Relaxed structures: Hf2CoNi

Superlattices of Hf2CoNi and Hf2CoPd were built with (001) interfaces. Each has n planes of Ni and then n of Pd, and n was varied. Indices refer to the conventional cell of the ordered crystal (Amm2). Each stands free: its atoms and lattice relaxed, so the two kinds of layer share one in-plane lattice. The two pure crystals are given unstrained, in the same structure.

Hf2CoNi (Amm2), relaxed in PBEsol (VASP):
{"group": "Amm2", "cell": {"a": 4.037, "b": 3.194, "c": 9.549}, "sites": [["Co", "2a", 0, 0, 0.727], ["Hf", "2a", 0, 0, 0.9992], ["Hf", "2b", 0.5, 0, 0.2807], ["Ni", "2b", 0.5, 0, 0.5574]]}

Hf4Co2NiPd (Pmm2), 1 + 1 superlattice, relaxed in PBEsol (VASP):
{"group": "Pmm2", "cell": {"a": 3.214, "b": 4.132, "c": 9.659}, "sites": [["Co", "1a", 0, 0, 0.2756], ["Co", "1c", 0.5, 0, 0.7642], ["Hf", "1a", 0, 0, 0.0086], ["Hf", "1b", 0, 0.5, 0.7099], ["Hf", "1c", 0.5, 0, 0.4999], ["Hf", "1d", 0.5, 0.5, 0.2281], ["Ni", "1b", 0, 0.5, 0.4415], ["Pd", "1d", 0.5, 0.5, 0.9436]]}

Hf4Co2NiPd (Pmm2), 2 + 2 superlattice, relaxed in r2SCAN (VASP):
{"group": "Pmm2", "cell": {"a": 3.226, "b": 4.148, "c": 19.512}, "sites": [["Co", "1a", 0, 0, 0.1414], ["Co", "1a", 0, 0, 0.6278], ["Co", "1c", 0.5, 0, 0.3858], ["Co", "1c", 0.5, 0, 0.8836], ["Hf", "1a", 0, 0, 0.0079], ["Hf", "1a", 0, 0, 0.4962], ["Hf", "1b", 0, 0.5, 0.3598], ["Hf", "1b", 0, 0.5, 0.8596], ["Hf", "1c", 0.5, 0, 0.2532], ["Hf", "1c", 0.5, 0, 0.7513], ["Hf", "1d", 0.5, 0.5, 0.1183], ["Hf", "1d", 0.5, 0.5, 0.6008], ["Ni", "1b", 0, 0.5, 0.2253], ["Ni", "1d", 0.5, 0.5, 0.467], ["Pd", "1b", 0, 0.5, 0.7177], ["Pd", "1d", 0.5, 0.5, 0.9755]]}

Hf4Co2NiPd (Pmm2), 2 + 2 superlattice, relaxed in PBEsol (VASP):
{"group": "Pmm2", "cell": {"a": 3.24, "b": 4.104, "c": 19.308}, "sites": [["Co", "1a", 0, 0, 0.1418], ["Co", "1a", 0, 0, 0.6278], ["Co", "1c", 0.5, 0, 0.386], ["Co", "1c", 0.5, 0, 0.8838], ["Hf", "1a", 0, 0, 0.0082], ["Hf", "1a", 0, 0, 0.4964], ["Hf", "1b", 0, 0.5, 0.3596], ["Hf", "1b", 0, 0.5, 0.8595], ["Hf", "1c", 0.5, 0, 0.2534], ["Hf", "1c", 0.5, 0, 0.7515], ["Hf", "1d", 0.5, 0.5, 0.118], ["Hf", "1d", 0.5, 0.5, 0.601], ["Ni", "1b", 0, 0.5, 0.2249], ["Ni", "1d", 0.5, 0.5, 0.4667], ["Pd", "1b", 0, 0.5, 0.7175], ["Pd", "1d", 0.5, 0.5, 0.9754]]}

Hf2CoPd (Amm2), relaxed in PBEsol (VASP):
{"group": "Amm2", "cell": {"a": 4.162, "b": 3.248, "c": 9.863}, "sites": [["Co", "2a", 0, 0, 0.7341], ["Hf", "2a", 0, 0, 0.9921], ["Hf", "2b", 0.5, 0, 0.2812], ["Pd", "2b", 0.5, 0, 0.5568]]}
